Relaxed structures: amorphous SiO2/HfO2 with an oxide layer of 50% Ba and 50% Lu

Each slab has the added oxide between SiO2 below and HfO2 above. Learned potentials melted, quenched and relaxed it. DFT then relaxed only its middle, for up to 12 steps.

A slab (Ba4Hf24Lu4O106Si24), relaxed in r2SCAN:
162
Lattice="10.5 0 0 0 10.5 0 0 0 29" pbc="T T F"
O 6.88 1.986 5.073
O 9.453 3.037 5.063
O 0.9 5.006 5.167
O 8.8 5.603 5.288
O 7.811 8.13 5.309
O 8.746 0.333 5.446
O 3.539 5.602 5.465
Si 8.409 1.913 5.649
O 6.226 5.941 5.567
O 4.389 0.881 5.726
Si 9.922 4.499 5.683
O 1.839 7.519 5.677
O 4.967 3.49 5.772
Si 2.026 5.938 5.93
Si 7.684 6.596 5.91
Si 5.539 1.998 5.996
O 10.185 8.838 5.996
O 2.057 10.131 5.978
Si 4.941 5.082 6.083
Si 8.664 9.329 6.057
Si 1.22 8.806 6.42
Si 3.386 0.126 6.767
O 8.416 2.32 7.22
O 10.035 4.465 7.312
O 5.978 1.661 7.542
O 1.813 5.718 7.531
O 7.998 6.759 7.524
O 3.985 9.291 7.453
O 8.048 9.364 7.577
O 4.933 5.23 7.687
O 3.024 1.074 8.011
O 1.264 8.725 8.041
O 1.68 3.224 8.109
Si 0.859 4.606 8.226
O 5.887 7.891 8.236
Si 7.259 2.281 8.336
Si 7.469 8.053 8.376
Si 4.512 8.521 8.754
Si 2.863 2.377 8.908
O 6.759 3.769 8.906
Si 5.273 4.449 9.046
O 4.168 3.273 9.139
O 3.621 7.313 9.326
O 7.651 1.462 9.634
Si 0.826 8.796 9.557
O 0.353 4.678 9.78
O 4.59 9.753 9.819
O 9.96 9.636 9.879
O 7.887 8.073 9.95
O 0.75 7.344 10.153
O 5.151 5.486 10.32
O 2.844 1.53 10.372
O 1.978 9.578 10.435
Si 3.341 10.42 10.605
O 2.685 5.111 10.745
Si 3.741 6.36 10.659
Si 8.829 9.064 10.925
Si 7.95 1.392 11.228
Si 1.183 4.727 11.201
O 9.456 1.946 11.442
O 7.926 10.291 11.522
O 1.191 3.222 11.906
Ba 8.374 5.576 11.926
O 3.453 7.326 11.909
O 6.91 2.303 12.073
O 9.462 8.212 12.12
O 3.815 10.479 12.123
Lu 1.082 7.677 12.204
O 0.522 5.653 12.316
Si 10.368 2.475 12.694
Lu 2.915 1.801 12.791
O 4.532 2.928 13.139
O 0.701 1.236 13.369
Si 6.114 2.926 13.416
O 6.486 4.539 13.519
O 9.518 3.395 13.644
Lu 3.866 8.818 13.709
O 1.802 8.972 13.664
O 7.426 6.844 13.9
O 4.727 6.59 14.213
Si 6.226 5.925 14.411
O 3.265 0.592 14.587
O 6.525 2.177 14.754
Hf 1.391 0.1 14.997
Ba 9.044 7.791 15.743
O 3.771 8.512 15.785
Ba 8.748 2.32 16.012
O 6.143 5.702 16.032
O 1.059 1.709 16.181
Hf 4.133 6.702 16.242
O 0.635 9.266 16.172
Ba 4.623 1.881 16.497
O 7.449 9.539 16.518
O 2.422 5.95 16.833
O 7.832 3.918 17.829
O 4.998 4.135 17.938
O 10.404 3.774 17.996
O 7.778 7.119 17.981
O 5.118 7.225 17.973
O 10.12 0.408 18.108
O 0.085 7.102 18.129
Hf 6.563 8.917 18.062
O 5.236 10.47 18.069
Hf 1.019 1.968 18.189
Hf 6.623 5.375 18.247
Lu 1.052 9.16 18.263
Hf 1.255 5.324 18.386
O 2.433 0.593 18.511
O 2.395 3.436 18.531
O 2.842 8.711 19.326
O 7.958 9.164 19.492
Hf 4.039 0.049 19.613
Hf 9.009 3.715 19.584
Hf 4.021 3.867 19.619
Hf 9.154 7.2 19.606
O 7.973 1.971 19.673
O 2.754 5.679 19.685
Hf 9.043 0.349 19.767
Hf 4.045 7.235 19.758
O 7.968 5.463 19.872
O 4.686 1.978 20.026
O 0.068 2.027 20.112
O -0.001 5.451 20.1
O 5.337 5.498 20.106
O 10.429 8.963 20.127
O 5.287 8.902 20.171
O 4.078 0.23 21.789
O 9.327 0.227 21.785
O 4.076 3.727 21.789
O 9.326 3.723 21.781
O 4.076 7.228 21.788
O 9.324 7.226 21.781
O 1.357 0.226 21.98
O 6.607 0.232 21.983
O 1.357 3.729 21.976
O 6.605 3.73 21.983
O 1.356 7.227 21.981
O 6.606 7.231 21.988
Hf 0.242 1.977 22.262
Hf 5.491 1.98 22.272
Hf 0.244 5.476 22.263
Hf 5.494 5.48 22.273
Hf 0.244 8.977 22.265
Hf 5.494 8.981 22.271
Hf 2.829 0.227 23.372
Hf 8.081 0.229 23.372
Hf 2.827 3.727 23.372
Hf 8.082 3.727 23.37
Hf 2.83 7.226 23.373
Hf 8.084 7.227 23.372
O 4.127 1.977 23.749
O 9.379 1.978 23.741
O 4.128 5.479 23.747
O 9.38 5.475 23.738
O 4.128 8.977 23.744
O 9.38 8.972 23.741
O 1.684 1.98 23.788
O 6.936 1.981 23.797
O 1.685 5.477 23.793
O 6.938 5.478 23.799
O 1.685 8.978 23.794
O 6.938 8.983 23.798

A slab (Ba4Hf24Lu4O106Si24), relaxed in r2SCAN:
162
Lattice="10.5 0 0 0 10.5 0 0 0 30" pbc="T T F"
O 8.882 0.385 5.256
O 0.942 1.291 5.35
O 3.593 0.827 5.483
O 0.524 9.231 5.479
O 6.196 0.616 5.569
O 0.556 6.672 5.71
Si 10.387 0.167 5.836
O 7.774 2.646 6.049
O 2.601 3.229 5.992
Si 7.65 1.052 6.102
Si 2.325 1.642 6.092
O 9.667 4.363 6.207
O 2.803 8.039 6.215
Si 1.197 8.036 6.331
O 5.389 7.23 6.398
Si 4.857 0.524 6.467
O 7.023 5.058 6.472
Si 8.195 3.984 6.828
O 4.294 5.002 6.803
Si 0.125 5.529 6.777
Si 5.708 5.776 7.06
Si 4.173 8.086 7.076
Si 2.924 4.26 7.207
O 4.696 9.592 7.168
O 10.269 0.291 7.447
O 1.544 5.079 7.437
O 7.701 0.554 7.654
O 2.305 1.253 7.695
O 4.858 1.587 7.725
O 9.619 6.216 7.871
O 0.794 8.129 7.929
O 8.339 3.732 8.425
O 8.791 8.791 8.351
Si 8.999 10.402 8.357
Si 3.509 1.893 8.602
O 3.242 3.494 8.612
O 5.988 5.991 8.648
O 3.883 7.493 8.57
Si 9.894 7.629 8.607
Si 4.856 6.704 9.575
O 9.198 0.361 9.88
Si 7.979 3.875 10.007
O 3.621 1.483 10.131
O 9.99 7.427 10.196
O 6.375 3.787 10.304
O 4.229 5.465 10.402
O 0.647 2.119 10.532
O 8.537 5.278 10.56
O 5.469 7.726 10.669
Si 9.755 1.51 10.911
O 8.539 2.627 10.873
Lu 2.377 3.117 11.209
Si 5.286 4.545 11.272
Si 9.082 6.623 11.266
O 1.536 5.033 11.493
O 7.837 7.548 11.772
Ba 5.565 1.185 11.914
O 4.478 3.446 12.05
Si 6.264 7.233 12.027
O 6.086 5.616 12.208
O 9.726 0.8 12.394
O 9.941 6.356 12.578
Si 0.742 5.394 12.818
O 2.192 2.421 13.177
O 5.68 7.978 13.291
O 0.084 4.018 13.467
Ba 3.084 8.257 13.772
O 4.395 0.153 13.901
Si 9.531 0.71 13.996
O 1.629 6.125 13.95
Si 1.087 2.934 14.161
O 8.031 1.207 14.354
O 9.693 9.731 14.633
O 0.176 1.663 14.759
Ba 7.212 8.612 15.145
O 6.02 3.41 15.423
Si 4.55 0.166 15.477
O 1.478 3.621 15.609
O 3.662 6.372 15.898
O 6.062 0.468 16.009
Hf 7.332 2.105 16.03
O 8.953 3.324 16.026
O 9.93 6.968 16.049
Hf 5.217 5.111 16.092
Lu 1.386 5.942 16.074
O 4.385 9.135 16.063
O 1.75 8.306 16.218
O 3.485 1.144 16.264
O 6.811 6.203 16.393
Lu 10.292 9.043 16.532
Lu 8.782 5.356 16.71
Hf 0.17 2.682 16.959
O 9.755 0.948 17.417
Hf 3.358 7.934 17.426
O 10.494 4.513 17.764
Si 3.197 1.242 17.86
O 5.093 4.534 17.9
O 8.54 8.872 17.887
O 7.245 1.693 18.105
O 2.026 2.361 18.106
O 2.182 6.419 18.081
O 5.158 7.399 18.133
O 7.625 4.32 18.279
O 2.73 10.183 18.282
O 4.539 1.703 18.647
Ba 5.886 9.838 18.596
Hf 6.572 6.169 18.811
O 8.817 6.322 18.965
Hf 6.008 3.144 19.109
Hf 8.889 1.107 19.408
O 10.284 2.617 19.536
Hf 9.213 4.431 19.766
Hf 8.997 8.322 19.764
O 10.328 10.204 19.753
O 3.161 8.197 19.944
Hf 1.903 6.394 20.037
O 0.533 7.882 20.023
Hf 1.791 3.126 20.096
O 3.167 4.617 20.066
Hf 1.757 9.76 20.1
O 7.719 10.096 20.243
O 7.763 2.828 20.289
O 6.109 4.897 20.251
O 7.052 7.467 20.265
O 2.483 1.198 20.442
O 0.613 4.857 20.439
O 5.17 2.814 21.176
O 5.115 10.033 21.308
O 5.062 6.54 21.65
O 8.627 4.859 21.749
Hf 4.076 1.212 21.926
O 8.686 1.229 21.883
Hf 4.262 4.74 21.888
O 8.701 8.248 21.872
O 2.741 3.047 21.997
O 2.677 6.514 21.961
Hf 4.205 8.256 21.999
O 2.658 9.835 21.974
Hf 7.107 3.001 22.241
Hf 7.106 6.505 22.24
Hf 7.107 10.002 22.243
O 6.217 1.252 22.866
O 0.192 2.992 22.897
O 6.218 4.753 22.858
O 0.191 6.498 22.899
O 6.216 8.252 22.867
O 0.191 9.996 22.908
Hf 9.629 1.25 23.613
Hf 9.63 4.751 23.6
Hf 9.629 8.251 23.609
O 3.269 1.248 23.786
Hf 1.943 2.997 23.833
O 3.271 4.752 23.785
Hf 1.944 6.499 23.835
O 3.273 8.251 23.797
Hf 1.944 9.996 23.839
O 8.415 3 23.96
O 8.413 6.495 23.955
O 8.412 9.996 23.966
O 0.903 1.251 24.682
O 0.904 4.746 24.673
O 0.902 8.245 24.68

A slab (Ba4Hf24Lu4O106Si24), relaxed in r2SCAN:
162
Lattice="10.5 0 0 0 10.5 0 0 0 29" pbc="T T F"
O 8.595 2.858 5.008
O 0.786 3.398 5.184
O 10.207 0.818 5.272
O 5.875 2.416 5.33
O 2.65 5.409 5.347
O 3.262 2.797 5.483
O 1.741 9.798 5.548
Si 10.053 2.413 5.61
O 3.583 8.041 5.556
O 4.184 0.282 5.769
Si 7.246 3.088 5.909
Si 2.167 3.931 5.888
Si 4.482 1.883 6.013
O 9.866 8.601 5.967
O 5.073 6.066 6.12
Si 3.209 9.513 6.144
Si 0.245 10.005 6.083
O 7.181 4.684 6.192
Si 3.532 6.531 6.16
O 7.477 7.368 6.158
Si 6.567 6.095 6.695
Si 8.673 8.107 6.991
O 10.048 2.59 7.22
O 7.49 2.323 7.318
O 2.063 4.099 7.522
O 4.572 2.184 7.603
O 2.935 6.519 7.681
O 3.147 9.309 7.746
O 0.291 10.341 7.673
O 8.343 9.506 7.785
Si 8.811 2.454 8.24
O 6.499 6.269 8.316
O 8.938 7.068 8.26
Si 2.335 5.307 8.593
Si 9.527 10.202 8.682
O 8.954 1.132 9.15
Si 4.359 1.67 9.141
O 9.181 3.744 9.129
O 0.808 5.44 9.268
Si 7.743 6.757 9.32
Si 3.071 9.544 9.303
O 3.137 0.653 9.396
O 5.706 1.006 9.799
O 3.34 5.289 9.844
O 1.755 8.894 9.914
Si 9.938 4.859 10.035
O 9.774 9.374 10.034
O 3.92 2.863 10.085
O 4.299 8.866 10.09
O 7.193 8.021 10.166
O 8.56 5.782 10.322
O 7.444 2.723 10.756
Si 3.883 4.213 10.931
Si 0.493 8.781 10.92
Si 6.711 1.265 11.028
O 5.436 4.504 11.329
O 0.322 7.292 11.428
O 7.53 10.442 11.429
O 10.405 4.4 11.514
Si 7.271 8.796 11.599
Si 4.257 8.543 11.681
Si 6.58 3.528 11.911
O 3.854 7.047 12.062
O 2.94 4.176 12.203
O 5.761 8.79 12.233
O 0.748 9.783 12.204
Lu 1.876 6.167 12.331
O 3.354 9.672 12.446
O 6.066 1.976 12.463
O 8.143 8.044 12.679
O 7.274 4.377 13.043
Si 1.987 9.426 13.313
Ba 1.311 2.329 13.395
Lu 9.354 4.774 13.402
O 1.833 7.883 13.712
Ba 5.932 6.6 13.848
O 0.981 5.143 13.994
O 9.313 2.867 14.219
Ba 9.793 8.38 14.507
O 1.703 10.466 14.489
Lu 7.318 1.55 14.561
O 8.948 5.601 15.434
O 6.005 0.242 15.568
O 8.733 0.268 15.648
O 3.828 5.497 15.606
Hf 1.839 5.24 15.82
O 7.669 8.196 15.923
O 7.068 2.821 16.135
O 1.025 3.406 16.218
Lu 9.241 3.484 16.327
O 6.184 6.188 16.357
O 1.124 6.897 16.448
Hf 7.284 9.999 16.781
Si 4.73 5.874 16.93
Hf 8.054 6.563 17.018
Ba 0.881 10.222 17.022
O 7.855 4.501 17.751
O 4.119 7.11 17.765
O 9.955 1.954 17.869
O 4.905 4.551 17.912
O 9.685 7.873 17.857
O 2.256 4.938 17.965
Hf 6.493 3.082 18.113
O 10.252 4.895 18.13
O 2.314 1.461 18.152
O 7.302 1.175 18.262
Hf 1.12 3.173 18.398
Hf 0.977 6.772 18.483
O 7.25 9.066 18.632
O 1.936 8.593 18.7
O 7.773 6.501 19.144
Hf 8.882 1.475 19.532
Hf 3.689 8.096 19.535
Hf 3.621 4.928 19.601
Hf 8.851 4.854 19.607
Hf 8.723 8.306 19.593
Hf 3.566 1.439 19.681
O 5.008 2.785 19.749
O 7.661 3.163 19.811
O 4.37 10.063 19.916
O 9.751 10.136 19.946
O 2.459 3.225 19.966
O 2.386 6.475 19.969
O 10.239 3.065 20.088
O 10.137 6.592 20.131
O 4.906 6.485 20.166
O 3.683 1.303 21.734
O 8.934 1.309 21.728
O 3.679 4.806 21.732
O 8.928 4.808 21.729
O 3.682 8.307 21.735
O 8.931 8.3 21.732
O 0.959 1.302 21.93
O 6.211 1.303 21.921
O 0.957 4.803 21.934
O 6.207 4.803 21.922
O 0.959 8.297 21.933
O 6.208 8.304 21.923
Hf 5.093 3.052 22.213
Hf 10.344 3.052 22.216
Hf 10.343 6.55 22.222
Hf 5.093 6.553 22.212
Hf 5.092 10.053 22.216
Hf 10.346 10.05 22.215
Hf 2.43 1.3 23.319
Hf 7.68 1.303 23.311
Hf 2.431 4.801 23.32
Hf 7.677 4.802 23.313
Hf 2.43 8.299 23.322
Hf 7.678 8.302 23.314
O 1.282 3.051 23.746
O 3.723 3.052 23.686
O 6.53 3.053 23.739
O 8.971 3.055 23.684
O 3.726 6.553 23.688
O 6.531 6.553 23.737
O 8.972 6.552 23.693
O 1.281 10.049 23.745
O 3.724 10.055 23.691
O 6.531 10.053 23.74
O 8.972 10.056 23.682
O 1.284 6.55 23.752

A slab (Ba4Hf24Lu4O106Si24), relaxed in r2SCAN:
162
Lattice="10.5 0 0 0 10.5 0 0 0 29" pbc="T T F"
O 2.804 2.815 5.1
O 8.186 3.61 5.082
O 5.684 2.677 5.248
O 4.209 0.537 5.311
O 9.304 6.249 5.338
O 0.268 4.088 5.421
O 7.726 0.898 5.465
O 0.856 7.983 5.523
Si 4.201 2.12 5.673
O 6.186 9.282 5.744
Si 7.235 2.443 5.756
Si 9.264 4.665 5.755
O 3.549 8.567 5.831
O 8.827 8.846 5.764
Si 1.425 3.113 5.992
Si 9.853 7.605 6.074
Si 4.667 9.713 6.132
Si 7.643 9.903 6.157
O 0.707 1.694 6.386
Si 2.077 8.446 6.506
O 1.689 9.894 7.111
O 4.124 2.274 7.279
O 8.797 4.752 7.309
O 7.365 2.613 7.378
O 1.978 3.761 7.377
Si 0.971 0.713 7.668
O 2.145 7.383 7.739
O 10.065 7.369 7.7
O 4.688 10.034 7.72
O 7.71 10.076 7.768
Si 2.926 2.761 8.246
Si 7.881 3.848 8.296
O 10.11 0.345 8.431
O 1.993 1.491 8.676
Si 0.854 7.152 8.704
O 6.556 4.496 8.922
Si 8.704 10.284 9.021
Si 4.84 10.062 9.335
O 3.489 3.66 9.42
O 8.889 3.487 9.524
O 0.872 5.747 9.516
O 6.894 6.9 9.624
O 4.783 1.132 9.838
O 8.679 8.849 9.764
O 6.224 9.441 9.833
O 0.864 8.293 9.866
O 8.222 0.878 10.128
Si 6.467 5.481 10.211
O 3.757 9.281 10.279
Si 7.255 8.305 10.376
O 4.944 5.412 10.756
Si 3.805 4.27 10.855
Si 8.856 3.89 11.082
Si 1.012 5.464 11.11
O 7.557 4.866 11.308
Si 4.819 1.568 11.406
O 2.422 4.79 11.493
Si 0.81 8.355 11.487
O 10.251 4.555 11.581
Si 7.883 1.198 11.669
O 4.334 3.064 11.771
O 6.348 1.637 11.891
O 7.18 8.06 11.913
Si 3.556 9.475 11.911
O 8.704 2.587 12.045
O 1.034 6.809 12.004
O 9.926 8.822 12.086
O 1.959 9.281 12.106
O 3.905 0.552 12.25
O 8.094 0.032 12.717
O 4.325 8.628 13.007
Si 9.208 9.511 13.361
O 5.476 6.075 13.755
Lu 6.258 7.925 13.819
Ba 6.508 3.92 14.08
O 10.229 10.468 14.128
O 8.534 8.422 14.354
Ba 3.145 6.253 14.53
O 2.653 3.831 14.7
Ba 0.112 3.435 14.845
O 7.969 5.431 15.649
O 5.478 2.017 15.736
Ba 3.755 10.472 15.718
O 8.525 1.741 15.781
O 5.751 8.801 15.771
Lu 9.392 7.073 15.936
Hf 9.899 0.243 16.099
O 0.589 5.679 16.07
O 0.96 1.461 16.198
Lu 3.786 3.316 16.3
O 0.361 8.827 16.283
O 5.074 4.905 16.366
Hf 6.972 1.592 17.068
Hf 6.751 5.469 17.269
O 8.087 10.19 17.295
O 7.832 7.319 17.418
O 7.226 3.521 17.672
Hf 6.43 8.827 17.666
O 3.506 1.821 17.826
O 5.513 0.132 17.891
O 10.165 3.606 17.894
Hf 0.81 5.333 18.05
O 5.373 7.062 17.983
O 10.165 7.058 18.022
O 2.422 4.102 18.124
O 10.488 0.082 18.167
Hf 0.962 8.71 18.193
O 2.692 9.696 18.191
Lu 1.142 1.952 18.332
O 2.202 6.957 18.548
O 7.764 1.641 19.088
O 7.705 5.387 19.249
Hf 3.976 0.291 19.334
Hf 8.722 3.498 19.325
Hf 8.878 0.031 19.438
Hf 4.005 7.037 19.393
Hf 3.72 3.279 19.537
Hf 8.753 7.096 19.467
O 7.668 8.84 19.536
O 5.126 1.926 19.941
O 4.627 5.196 19.871
O 10.247 5.311 19.891
O 10.291 8.763 19.916
O 4.779 8.867 19.875
O 2.467 1.781 20.018
O 10.095 1.887 19.953
O 3.758 0.073 21.558
O 9.009 0.067 21.558
O 3.754 3.562 21.554
O 9.005 3.57 21.557
O 3.76 7.068 21.553
O 9.008 7.067 21.559
O 6.287 0.068 21.749
O 1.035 7.066 21.747
O 1.035 0.067 21.756
O 1.033 3.568 21.754
O 6.283 3.565 21.751
O 6.285 7.068 21.755
Hf 5.168 1.816 22.042
Hf 10.421 1.816 22.042
Hf 5.172 5.316 22.037
Hf 10.419 5.317 22.042
Hf 5.173 8.818 22.039
Hf 10.421 8.816 22.042
Hf 2.507 0.066 23.143
Hf 7.756 0.067 23.141
Hf 2.506 3.566 23.141
Hf 7.754 3.566 23.142
Hf 2.507 7.065 23.137
Hf 7.758 7.066 23.145
O 3.8 1.818 23.517
O 9.048 1.819 23.513
O 3.801 5.316 23.507
O 9.05 5.318 23.517
O 3.801 8.818 23.509
O 9.051 8.816 23.515
O 1.358 1.817 23.569
O 6.607 1.816 23.568
O 1.36 5.319 23.567
O 6.609 5.316 23.566
O 1.36 8.814 23.568
O 6.61 8.82 23.57

A slab (Ba4Hf24Lu4O106Si24), relaxed in r2SCAN:
162
Lattice="10.5 0 0 0 10.5 0 0 0 29" pbc="T T F"
O 7.322 1.73 5.13
O 6.641 9.567 5.21
O 9.236 10.458 5.239
O 7.77 4.581 5.448
O 7.495 7.1 5.396
O 0.609 8.67 5.355
O 1.306 0.767 5.599
Si 7.697 0.242 5.683
O 10.034 6.24 5.662
O 4.83 7.526 5.798
O 2.22 6.694 5.856
Si 6.352 8.117 5.942
Si 0.179 10.134 5.894
Si 7.357 3.101 6.037
Si 8.454 5.959 6.038
O 3.028 2.708 6.069
O 4.219 4.967 6.158
Si 0.727 7.261 6.156
Si 3.73 6.478 6.423
O 5.844 3.1 6.654
Si 1.938 1.7 6.771
Si 4.263 3.494 6.825
O 8.655 2.882 6.966
O 7.672 0.173 7.317
O 6.643 8.289 7.525
O 0.143 10.117 7.524
O 0.671 2.4 7.572
O 8.443 6.073 7.672
O 0.541 7.594 7.757
O 2.887 0.908 7.857
O 3.634 6.554 8.02
Si 9.725 2.888 8.153
Si 7.491 9.409 8.326
O 3.903 3.24 8.418
Si 0.024 8.908 8.605
O 10.012 4.357 8.788
O 8.919 8.777 8.838
Si 3.588 1.726 9.052
Si 9.032 5.599 9.123
O 9.278 1.916 9.371
O 4.918 0.986 9.473
Si 3.391 7.182 9.501
O 3.138 8.911 9.673
O 6.802 9.764 9.704
O 2.016 6.44 9.877
O 7.735 5.172 10.018
O 0.682 9.498 9.959
O 9.946 6.553 10.114
O 2.494 1.212 10.215
Si 2.164 10.066 10.367
Si 6.019 0.433 10.516
O 4.515 7.029 10.609
O 6.982 1.709 10.651
Si 8.578 1.863 10.831
Si 0.869 6.328 10.991
Si 7.687 4.621 11.548
O 8.709 3.323 11.605
O 0.913 4.842 11.642
O 9.091 0.75 11.846
O 5.527 10.163 11.825
Lu 4.16 8.603 11.962
O 2.42 9.972 11.957
O 6.264 4.218 12.12
O 1.013 7.414 12.134
Ba 9.348 8.693 12.307
O 0.746 2.369 12.541
O 4.468 2.387 12.46
O 8.318 5.795 12.507
Si 0.842 3.909 12.945
Lu 2.742 1.433 12.995
Si 5.662 3.139 13.234
Lu 9.264 1.916 13.753
O 6.983 2.238 13.812
O 9.977 4.271 13.855
O 3.801 8.126 13.947
O 2.037 4.082 14.034
Si 8.933 5.586 14.019
O 3.953 0.26 14.307
O 9.668 6.913 14.476
O 9.412 10.294 14.511
O 5.219 3.829 14.616
Ba 1.756 6.733 14.824
Si 3.487 9.376 14.944
O 1.081 1.674 15.033
O 7.875 5.135 15.128
O 1.874 9.356 15.249
Ba 6.578 10.473 15.421
Hf 0.381 0.036 15.767
O 8.757 2.154 15.858
Lu 6.907 3.473 15.871
Hf 2.05 3.388 16.027
O 4.312 9.052 16.284
O 2.977 5.122 16.514
O 3.384 2.16 16.586
Ba 9.244 5.962 17.324
O 0.608 3.5 17.493
O 0.652 7.473 17.466
O 7.625 0.596 17.61
O 0.059 0.489 17.679
O 8.063 3.744 17.801
O 5.506 3.766 17.792
Hf 9.034 1.987 17.932
O 5.572 7.169 17.875
Hf 4.242 5.499 18.069
O 5.019 0.304 18.187
Hf 4.178 8.829 18.275
Hf 4.093 2.165 18.454
O 3.163 7.038 18.819
O 2.365 9.447 18.797
O 3.131 4.065 18.986
Hf 1.246 7.484 19.271
O 7.7 8.967 19.302
Hf 6.717 0.25 19.417
O 2.426 1.731 19.411
Hf 1.028 0.263 19.488
Hf 1.258 3.677 19.456
Hf 6.837 3.865 19.489
O 7.861 5.686 19.505
Hf 6.713 7.292 19.583
O 7.85 2.009 19.658
O 0.469 5.554 19.743
O 10.438 2.09 19.855
O 5.324 5.459 19.936
O 5.383 2.165 19.999
O 0.092 9.033 20.011
O 5.24 8.965 19.985
O 1.252 0.29 21.621
O 6.502 0.29 21.61
O 1.251 3.788 21.617
O 6.499 3.793 21.611
O 1.253 7.294 21.616
O 6.501 7.29 21.609
O 3.974 0.294 21.803
O 9.227 0.291 21.811
O 3.97 3.791 21.802
O 9.225 3.792 21.81
O 3.975 7.292 21.81
O 9.223 7.294 21.805
Hf 5.09 2.043 22.09
Hf 10.342 2.042 22.102
Hf 5.088 5.541 22.092
Hf 10.338 5.544 22.096
Hf 5.09 9.043 22.09
Hf 10.342 9.042 22.101
Hf 2.508 0.291 23.202
Hf 7.754 0.29 23.197
Hf 2.504 3.79 23.2
Hf 7.751 3.791 23.197
Hf 2.504 7.291 23.201
Hf 7.751 7.291 23.195
O 1.21 2.043 23.578
O 3.654 2.042 23.619
O 6.458 2.044 23.564
O 8.899 2.041 23.623
O 1.206 5.546 23.569
O 3.648 5.537 23.621
O 6.454 5.542 23.567
O 8.896 5.544 23.62
O 1.212 9.04 23.576
O 3.654 9.045 23.62
O 6.458 9.043 23.564
O 8.9 9.039 23.623

A slab (Ba4Hf24Lu4O106Si24), relaxed in r2SCAN:
162
Lattice="10.5 0 0 0 10.5 0 0 0 29" pbc="T T F"
O 9.89 1.242 5.016
O 2.17 0.05 5.056
O 4.675 0.869 5.082
O 7.197 1.579 5.259
O 4.207 8.718 5.418
O 5.341 3.475 5.537
Si 0.76 0.581 5.709
Si 3.661 10.243 5.686
Si 5.706 1.906 5.801
O 4.379 6.017 5.795
O 2.787 3.875 5.898
Si 8.631 1.666 6.009
Si 4.265 4.461 6.25
Si 4.683 7.5 6.408
O 0.191 9.733 6.416
O 1.183 1.843 6.634
O 8.65 3.185 6.598
O 0.354 4.46 6.566
O 6.298 7.531 6.67
Si 1.56 3.396 6.846
O 8.454 5.859 6.973
Si 9.352 4.511 7.202
O 8.646 0.603 7.251
O 3.704 10.429 7.311
O 5.608 1.663 7.418
Si 7.62 7.162 7.557
O 8.622 8.437 7.554
Si 9.533 9.768 7.558
O 3.813 7.754 7.764
O 4.452 4.374 7.875
Si 4.726 0.668 8.341
O 2.054 3.38 8.391
O 9.582 4.357 8.798
Si 3.621 3.612 9.034
O 6.951 6.909 9.048
O 10.147 10.072 9.031
O 3.905 1.862 9.162
Si 3.19 6.93 9.168
O 5.747 10.292 9.302
O 3.051 5.354 9.564
O 1.654 7.493 9.577
O 4.385 7.537 10.125
Si 9.249 4.609 10.302
Si 5.952 7.225 10.306
O 4.823 3.788 10.351
O 7.653 4.308 10.471
O 9.841 6.104 10.593
Si 9.807 10.076 10.611
Si 0.505 7.244 10.732
Si 6.576 10.082 10.696
O 8.177 10.489 10.773
O 10.044 3.516 11.149
Si 6.155 4.311 11.091
O 6.569 8.508 11.094
O 10.077 8.543 11.07
O 5.991 5.96 11.344
O 0.379 0.446 11.49
O 5.712 0.428 11.85
O 1.355 6.9 12.081
O 2.968 0.918 12.351
O 6.177 3.659 12.573
Ba 3.254 4.255 12.641
Si 1.331 0.956 12.748
Si 9.982 3.121 12.718
Si 4.354 0.208 12.865
O 1.06 2.598 12.929
O 8.995 1.919 13.026
O 4.133 9.105 12.97
Lu 7.008 1.705 13.475
O 9.589 4.49 13.488
Si 1.138 6.958 13.688
Ba 7.171 6.047 13.763
O 1.069 0.311 14.172
O 4.918 0.848 14.243
O 1.666 5.54 14.279
O 4.206 6.711 14.25
O 10.133 7.102 14.273
O 2.023 8.159 14.336
Si 3.664 8.222 14.274
O 7.353 10.309 14.513
O 3.764 3.536 15.181
Hf 10.248 5.147 15.322
Ba 9.62 9.542 15.315
O 7.157 2.684 15.356
O 4.149 9.034 15.581
O 10.18 3.183 15.764
O 5.737 5.166 15.813
Hf 5.933 9.915 15.797
O 8.459 5.531 16.112
Lu 3.453 5.558 16.099
Ba 1.885 1.868 16.259
Hf 5.432 3.203 16.316
O 6.904 8.148 16.298
O 1.232 5.235 16.744
Hf 8.583 2.866 16.869
Hf 6.699 6.342 17.148
O 5.73 0.837 17.191
O 9.123 0.993 17.26
O 4.109 4.065 17.653
O 4.788 6.907 17.703
O 6.842 3.739 17.779
O 9.917 7.546 17.981
O 1.028 10.393 18.095
O 9.462 3.909 18.439
Hf 1.082 8.463 18.641
Hf 0.608 5.121 18.66
O 2.2 6.793 18.712
O 3.165 1.713 18.951
O 7.44 6.218 19.06
Hf 9.318 0.5 19.216
O 7.907 9.476 19.249
Lu 6.074 0.449 19.338
O 7.858 1.77 19.538
O 1.909 4.026 19.46
Hf 4.054 7.425 19.512
Hf 3.838 3.682 19.552
Hf 8.727 7.614 19.63
Lu 7.66 3.91 19.759
O 2.631 9.125 19.761
Hf 2.028 0.559 19.901
O 0.262 1.662 20.059
O 5.334 2.369 20.148
O 4.754 5.573 20.12
O 10.128 6.022 20.147
O 5.205 9.045 20.053
O 10.351 9.133 20.11
O 3.73 0.413 21.741
O 8.98 0.41 21.735
O 3.739 3.906 21.74
O 8.99 3.899 21.736
O 3.732 7.415 21.744
O 8.984 7.409 21.737
O 1.008 0.41 21.935
O 6.258 0.409 21.937
O 1.017 3.907 21.929
O 6.267 3.908 21.928
O 1.01 7.409 21.936
O 6.259 7.41 21.938
Hf 5.145 2.16 22.224
Hf 10.396 2.159 22.221
Hf 5.15 5.657 22.225
Hf 10.401 5.655 22.22
Hf 5.143 9.161 22.23
Hf 10.395 9.16 22.222
Hf 2.479 0.411 23.326
Hf 7.731 0.408 23.322
Hf 2.483 3.907 23.323
Hf 7.734 3.904 23.32
Hf 2.481 7.409 23.326
Hf 7.733 7.407 23.322
O 3.774 2.16 23.698
O 6.583 2.161 23.75
O 9.024 2.154 23.695
O 1.337 5.657 23.749
O 3.777 5.658 23.694
O 6.589 5.656 23.75
O 9.028 5.654 23.688
O 1.331 9.16 23.749
O 3.772 9.165 23.702
O 9.024 9.159 23.692
O 1.331 2.163 23.75
O 6.584 9.159 23.752
